Relaxed structures from a DFT study of an O vacancy near the interface of amorphous Al2O3 on amorphous InGa3Zn2O8

They can include metastable forms and reference structures, such as a clean host or a free molecule. Learned potentials proposed many of the starting structures, and made any amorphous part.

A periodic cell (Al104Ga60In20O315Zn40, charge +2), relaxed in HSE06:
539
Lattice="11 11 0 -11 11 0 0 0 25.3497" pbc="T T T"
O -3.157 9.35 0.216
Ga -2.721 15.379 0.177
O 0.3 20.898 0.249
Ga -2.668 3.877 0.28
Al 7.121 7.492 0.276
O 7.857 9.124 0.255
O 0.276 9.899 0.279
Zn 7.139 11.042 0.369
In 2.556 14.85 0.398
In 2.469 3.771 0.453
O 5.443 6.999 0.477
O -5.404 7.186 0.648
Zn -3.777 11.217 0.563
Zn 3.654 11.62 0.572
Zn -7.342 11.667 0.661
Ga 3.44 7.221 0.917
Ga -1.437 9.116 0.945
Ga 5.538 16.223 0.93
Ga 3.548 18.372 0.944
Ga -1.371 20.041 0.934
Ga -5.575 16.085 1.014
O -2.919 17.104 0.957
O -2.035 5.465 1.124
O 3.688 16.462 1.059
O 3.579 5.356 1.189
O 1.54 7.748 1.178
O -5.222 14.146 1.222
O 5.776 14.132 1.168
O 1.619 18.816 1.178
In 0.004 6.173 1.26
In 0.294 17.256 1.416
O 3.325 10.068 1.644
O 2.999 13.221 1.617
Zn -0.074 13.919 1.601
O -1.835 14.664 1.576
O -2.039 2.85 1.686
O -7.652 10.1 1.727
O 0.217 12.042 1.696
O -7.985 13.225 1.73
O 0.362 0.947 1.778
Zn -0.115 2.83 1.77
Zn 1.469 9.675 1.876
Zn -9.519 9.801 1.88
O 6.286 11.297 2.106
O 9.051 10.384 2.18
O -2.027 10.506 2.184
O -4.798 11.299 2.216
O -1.11 7.789 2.302
O 0.895 15.437 2.326
O -1.071 18.66 2.345
O 0.755 4.441 2.353
Ga 6.106 13.038 2.567
Ga -4.994 13.05 2.638
Zn -2.673 6.4 2.741
O -7.006 7.796 2.745
O 3.928 7.774 2.696
O -4.999 5.493 2.751
O 7.115 8.004 2.764
O -5.112 16.473 2.818
Zn -2.7 17.442 2.884
O -3.731 7.983 3.077
Ga 10.293 11.301 3.17
Ga -0.722 11.371 3.153
Zn -2.37 3.681 3.337
Ga 5.576 7.246 3.342
Ga -5.345 7.262 3.361
Ga -7.101 9.841 3.447
Ga 3.891 9.825 3.368
In 7.309 9.973 3.381
Ga 2.886 12.976 3.414
Zn -2.351 14.696 3.388
In -3.696 9.993 3.471
Ga -8.165 12.966 3.502
O 0.4 9.842 3.572
O 0.43 20.785 3.601
O 0.917 6.705 3.841
O -3.642 13.367 3.837
O 4.701 13.493 3.818
O 1.004 17.672 3.763
Ga -0.294 8.087 3.948
O 7.287 13.366 3.942
O -6.337 13.502 3.913
Zn 4.829 15.525 3.897
O 2.894 11.293 4.042
Zn -6.266 15.531 3.974
Ga -0.219 19.042 3.973
Ga 1.266 4.796 4.09
Ga 1.355 15.746 4.082
Zn 2.76 7.129 4.227
O -8.104 11.298 4.151
O -0.965 1.754 4.32
O -2.336 5.256 4.321
O 5.452 9.706 4.32
O -0.997 12.866 4.263
Zn 2.854 18.096 4.258
O -5.55 9.703 4.41
O -2.368 16.303 4.378
O 1.79 2.946 4.601
O 1.84 13.906 4.565
O 3.088 5.237 4.711
O 3.159 16.186 4.656
O 8.617 10.599 4.926
O -8.017 8.856 5.008
O 3 8.879 4.967
O -2.352 10.667 4.961
Zn -9.357 10.281 5.146
Zn 1.656 10.309 5.097
O -5.824 7.172 5.167
O 5.244 7.208 5.163
Ga -2.702 12.498 5.212
Ga 8.326 12.451 5.219
Ga 5.514 13.402 5.536
O -0.948 8.024 5.63
Ga -5.578 13.416 5.638
O 5.925 15.215 5.607
O -0.935 18.967 5.621
O -5.105 15.204 5.653
O 0.509 4.68 5.819
O 0.552 15.671 5.784
Zn -0.307 2.884 5.886
Ga 4.647 8.837 5.927
Zn -0.331 13.916 5.893
Ga -6.375 8.804 5.978
O -4.376 12.127 6.09
O 6.67 12.112 6.128
In -3.199 4.975 6.232
In -3.241 15.978 6.294
Zn 4.771 5.874 6.417
Zn 4.804 16.804 6.413
O -2.248 2.829 6.486
O -2.265 13.834 6.496
In 2.459 14.808 6.526
In 2.411 3.858 6.56
Zn -0.251 6.329 6.594
Zn -0.236 17.29 6.615
In 9.128 9.527 6.692
In -1.887 9.556 6.715
O 0.643 10.278 6.685
O 4.073 13.404 6.713
O 0.61 21.265 6.716
O -7.005 13.41 6.789
O -6.473 10.406 6.991
O 4.567 10.414 6.952
O 7.114 9.134 7.232
O -3.904 9.159 7.24
Ga -4.706 10.795 7.375
Ga 6.334 10.779 7.4
O 0.949 2.466 7.47
O -1.806 5.712 7.477
O 1.333 7.046 7.491
O 0.948 13.474 7.453
O -1.782 16.663 7.496
O 1.347 18.035 7.472
O -4.703 16.998 7.643
O 3.631 5.07 7.748
O -4.69 5.979 7.653
O 4.236 8.022 7.741
O 3.621 16.051 7.732
O -6.766 8.014 7.782
Ga 0.875 8.745 7.785
Zn -9.512 11.594 7.787
Zn 1.496 11.607 7.756
Ga 0.878 19.724 7.801
O -2.125 11.25 8.097
O 8.862 11.23 8.081
Ga 4.453 12.896 8.43
O -0.881 19.787 8.438
O -0.869 8.845 8.471
Ga -6.572 12.891 8.494
In -2.958 13.192 8.504
In 8.046 13.202 8.467
Ga 3.872 9.759 8.621
Zn 2.894 6.706 8.7
Ga -7.138 9.748 8.673
O -4.882 12.143 8.692
O 6.133 12.149 8.695
Zn 2.889 17.667 8.699
In -4.816 7.797 8.786
In 6.181 7.802 8.775
O 3.155 11.705 8.847
O 2.068 9.465 8.937
O -7.861 11.697 8.907
Ga -5.566 15.81 8.94
O -8.951 9.467 8.958
O -3.88 14.978 9.021
Ga 5.471 15.805 8.959
O -3.858 3.973 9.079
Ga 0.372 2.738 9.247
Ga 0.373 13.73 9.235
Zn -2.2 5.13 9.255
Zn -2.204 16.106 9.278
O -1.355 3.202 9.526
O -5.52 9.676 9.635
O 5.49 9.693 9.592
O -1.349 14.199 9.557
O 4.494 14.274 9.637
O 0.261 0.862 9.707
O 0.27 11.862 9.7
O -6.507 14.278 9.682
O 1.621 3.95 9.848
Ga -1.401 10.944 9.808
Ga 9.589 10.948 9.791
O 4.862 6.286 9.944
Ga -1.484 7.909 9.924
O 1.608 14.945 9.856
O -3.209 18.253 9.95
Ga -1.497 18.875 9.895
O -6.116 6.274 9.963
O -3.195 7.279 9.963
O -0.876 6.248 10.345
Zn 1.948 11.025 10.345
Zn -9.073 11.036 10.389
O -0.893 17.225 10.367
Zn -4.714 11.224 10.58
Zn 6.284 11.242 10.562
O -2.788 12.011 10.573
O 8.214 12.007 10.566
O 2.208 6.907 10.692
O 2.174 17.881 10.663
Ga 3.098 14.341 10.823
Ga 3.08 3.337 10.852
O -1.223 20.458 10.947
O -1.206 9.474 10.996
In 0.778 5.427 11.188
In 0.755 16.384 11.208
O -8.02 9.809 11.381
O 3.001 9.809 11.361
O 2.444 12.749 11.497
O -8.563 12.754 11.559
In -1.876 2.612 11.655
Ga 4.355 6.39 11.73
In -1.85 13.596 11.699
Zn -3.224 17.307 11.743
Zn -3.197 6.336 11.759
Ga 4.405 17.381 11.754
Ga 2.199 8.314 11.943
Ga 2.203 19.278 11.905
O -0.046 3.581 11.983
O 3.573 15.657 12.037
O 3.535 4.67 12.051
O -5.678 12.016 12.084
O 5.319 12.045 12.055
O -0.009 14.522 12.086
O -2.802 15.462 12.146
O -2.809 4.476 12.155
O 6.015 6.937 12.379
O -4.954 6.95 12.408
Zn 3.664 11.197 12.527
Zn -7.315 11.142 12.583
O -0.7 1.133 12.825
O -0.717 12.062 12.826
Ga 1.052 12.576 12.768
Ga -1.167 20.07 12.785
Ga 1.091 1.536 12.855
Ga -1.154 9.114 12.86
O -2.543 18.846 12.94
O 3.468 7.468 13.021
O -2.519 7.869 12.972
O 0.621 8.323 13.012
O 3.483 18.468 13.007
O 0.612 19.31 12.965
O 0.647 5.64 13.314
O 0.695 16.628 13.297
Ga -4.801 12.855 13.426
Ga 6.186 12.88 13.399
Ga 6.696 8.259 13.505
O 1.95 11.09 13.494
Ga -4.277 8.267 13.553
O -9.033 11.064 13.568
O -2.958 13.118 13.634
O 8.027 13.117 13.611
Al 0.045 4.055 13.701
O -4.987 14.669 13.684
O 5.995 14.682 13.712
Al -3.185 4.114 13.842
Zn 4.158 4.159 13.767
O -4.433 10.06 13.813
O 6.564 10.052 13.77
Al -3.167 15.098 13.837
Zn 4.123 15.174 13.781
Al 0.155 15.061 13.858
O 1.266 2.852 14.091
O 1.374 13.792 14.054
Al 0.709 7.057 14.297
O 9.695 10.043 14.341
Al 0.736 18.055 14.254
O -1.271 10.035 14.453
O -1.468 4.026 14.607
Ga -1.549 11.953 14.593
Ga 9.435 11.97 14.557
O -1.462 15.049 14.617
O -3.491 5.636 14.802
Al -7.247 7.523 14.847
Al 3.737 7.505 14.84
O -3.496 16.617 14.81
O 4.217 5.72 15.031
O 4.22 16.73 15.042
O -5.211 7.641 15.116
O 5.788 7.638 15.088
O -7.625 9.312 15.131
O 3.367 9.326 15.071
Al 2.014 10.509 15.117
O -5.47 12.378 15.137
O 5.543 12.381 15.113
Al -8.987 10.477 15.21
O 2.09 6.789 15.314
O -0.661 7.3 15.34
Al 6.501 10.866 15.298
O 2.101 17.828 15.288
O -0.668 18.29 15.257
Al -4.513 10.861 15.352
O 3.321 3.43 15.481
O 3.333 14.452 15.52
Al -5.102 5.835 15.65
Al -5.112 16.819 15.634
Al -2.207 17.501 15.726
Al -2.231 6.529 15.757
Al 1.527 13.534 15.823
Al -1.043 20.011 15.785
O -0.476 1.9 15.905
Al 1.438 2.501 15.858
Al 2.57 5.095 15.851
O -2.916 11.406 15.93
O 8.093 11.373 15.92
O -0.43 12.927 15.902
O 0.857 15.313 15.882
Al 2.558 16.153 15.87
Al -1.012 9.013 15.952
O 0.723 9.683 16.046
O 0.861 4.272 16.114
O -2.695 8.257 16.127
O -8.694 11.977 16.064
O 2.347 11.964 16.058
Al 4.862 13.744 16.149
O -2.677 19.239 16.103
O 0.624 20.689 16.079
Al -6.185 13.712 16.181
Al -1.158 3.569 16.395
Al -1.142 14.585 16.394
O -5.245 9.822 16.545
O 5.772 9.835 16.501
O -5.151 15.153 16.491
O 5.874 15.175 16.499
Al 6.637 8.252 16.716
Al 4.102 9.405 16.68
Al -4.37 8.255 16.774
Al -6.909 9.373 16.779
O -1.962 5.199 16.937
O -2.86 2.874 16.995
O -6.891 7.657 17.03
O 4.073 7.69 16.973
O -2.836 13.904 17.016
O -1.969 16.214 16.958
O -4.227 6.419 17.193
O -4.29 17.433 17.186
Al -3.612 4.447 17.386
Al -3.639 15.451 17.369
Al -2.949 12.228 17.506
Al 8.074 12.2 17.496
O 2.685 5.275 17.596
O -8.101 10.215 17.639
O 2.649 16.32 17.615
O 3.021 10.229 17.691
O -6.605 12.961 17.68
O 4.469 12.984 17.65
O 1.601 2.539 17.809
Al 1.234 9.681 17.764
O 1.66 13.601 17.771
Al 1.136 20.644 17.829
Al -8.245 12.043 17.944
Al 2.83 12.078 17.898
Al 2.871 6.966 18.017
Al 1.171 4.343 18.148
O -0.685 9.141 18.12
O -0.624 3.484 18.215
O -0.564 14.518 18.192
Al 2.93 17.992 18.151
O 1.483 18.973 18.23
O 1.512 8.031 18.277
Al 1.265 15.378 18.337
O -0.691 20.155 18.321
O -4.363 11.609 18.352
O 6.657 11.604 18.402
O 0.194 5.805 18.451
O -4.057 8.574 18.506
O 6.899 8.595 18.451
O -1.514 11.841 18.479
Al 0.036 12.844 18.5
Al -0.012 1.813 18.586
O -10.033 11.239 18.634
O 1.027 11.261 18.588
O 9.408 11.801 18.586
O 0.205 16.784 18.597
Al -1.426 5.127 18.933
Al -1.441 16.129 18.942
Al -3.626 6.882 18.961
Al -0.108 7.457 18.982
Al -3.678 17.901 18.953
Al -0.161 18.49 18.985
O -3.361 4.854 19.096
O -3.496 15.911 19.08
O -1.932 17.908 19.093
O -1.872 6.946 19.16
Al -5.743 12.559 19.223
Al 5.296 12.63 19.219
Al -1.42 10.271 19.329
Al 6.506 10.081 19.427
Al -4.521 10.084 19.464
Al 9.504 10.235 19.495
O 3.504 6.708 19.637
O -6.216 9.409 19.622
O 3.574 12.028 19.641
O -7.495 11.956 19.682
O 3.565 17.808 19.77
O 4.925 9.347 19.93
O 1.748 4.281 20.013
O -4.934 6.477 20.1
O -4.808 13.904 20.062
O 6.16 13.95 20.128
O 1.939 15.297 20.081
O -2.888 10.143 20.24
O 0.546 12.945 20.238
O 0.515 1.908 20.288
O 6.089 6.635 20.266
O 7.989 9.892 20.391
Al -4.721 4.746 20.532
Al 4.697 7.712 20.503
Al -9.958 11.181 20.518
Al 1.075 11.228 20.463
Al -4.756 15.708 20.465
O -1.049 4.811 20.638
Al 3.022 5.314 20.585
Al -6.011 7.871 20.584
O -8.853 9.766 20.597
O 2.293 9.888 20.582
O 0.585 7.332 20.716
O -0.376 10.226 20.738
Al -7.176 10.482 20.679
Al 3.958 10.647 20.695
O -5.152 11.502 20.667
O 5.835 11.525 20.706
O -1.147 15.735 20.659
O 0.281 18.538 20.696
Al 3.042 16.515 20.825
O -0.527 21.425 20.913
O 4.477 4.478 21.052
Al 1.36 3.031 21.259
Al 1.328 14.106 21.251
O 4.471 15.583 21.367
Al 1.794 8.445 21.478
O -4.654 8.687 21.506
Al -4.318 12.904 21.486
Al 6.849 12.897 21.49
Al 0.128 16.881 21.518
Al 1.807 19.19 21.544
Al 0.276 5.701 21.572
O -7.313 8.254 21.846
O -2.515 2.569 21.904
O 3.538 7.953 21.861
Al -3.272 9.601 21.879
O 1.898 17.276 21.931
O -3.672 4.942 22.027
O -3.762 15.887 21.987
Al -1.947 4.314 22.104
O 2.168 5.8 22.122
O -2.64 13.392 22.064
Al 7.759 9.803 22.171
O 2.712 13.51 22.242
Al -2.042 15.307 22.164
O 1.046 11.449 22.257
O -9.835 11.485 22.297
O -8.21 13.613 22.26
O 0.374 3.91 22.412
O 0.426 15.032 22.418
O -7.003 10.993 22.471
O 3.926 11.043 22.456
Al -0.309 10.218 22.596
Al 4.226 14.357 22.62
O -1.787 9.038 22.686
O 6.167 9.379 22.702
O 7.472 11.505 22.735
Al -6.748 14.633 22.704
O -1.158 17.123 22.703
Al -0.241 21.273 22.697
O -1.035 6.006 22.793
O 5.721 13.41 22.804
O -5.297 13.564 22.828
O -3.775 11.085 22.874
O -1.78 20.14 22.893
O 0.921 8.883 23.022
Al 2.503 11.895 23.037
Al 3.367 6.723 23.12
Al 5.585 10.981 23.109
Al -8.373 11.973 23.055
O 0.931 19.883 23.052
O 4.746 5.673 23.233
Al -4.34 5.769 23.435
O -5.904 6.402 23.355
Al -6.705 7.912 23.433
Al -5.526 10.794 23.444
Al -4.51 16.68 23.387
Al -1.65 7.457 23.531
Al -2.501 12.343 23.51
Al 8.721 12.719 23.507
Al -1.722 18.489 23.575
O -0.979 11.464 23.868
O 10.114 11.623 23.921
O -3.453 18.002 23.911
O -1.679 3.666 23.989
O -3.324 7.113 23.996
O -1.718 15.01 24.006
Al 0.077 3.965 24.121
O -5.521 9.135 24.077
Al 0.056 15.033 24.107
O 4.12 14.36 24.393
O 2.794 7.616 24.494
O -6.95 14.333 24.479
O 2.985 19.007 24.594
O -8.806 11.633 24.706
O 2.138 11.568 24.686
Al 5.809 13.548 24.737
Al -5.197 13.596 24.745
O -4.312 4.604 24.83
Al 1.083 8.356 24.783
O 5.345 11.665 24.78
O -4.442 15.495 24.758
Al 1.161 19.407 24.769
O -5.724 11.803 24.89
O -3.391 12.886 24.922
O 7.591 12.984 24.888
O 0.975 5.167 25.004
O -0.656 7.709 24.971
Al -4.344 8.183 25.011
O 0.547 13.606 25.018
O -0.638 18.648 25.021
O 0.968 16.169 25.08
O 0.588 2.632 25.165
Al 0.416 11.759 25.216
Al 0.479 0.779 25.252
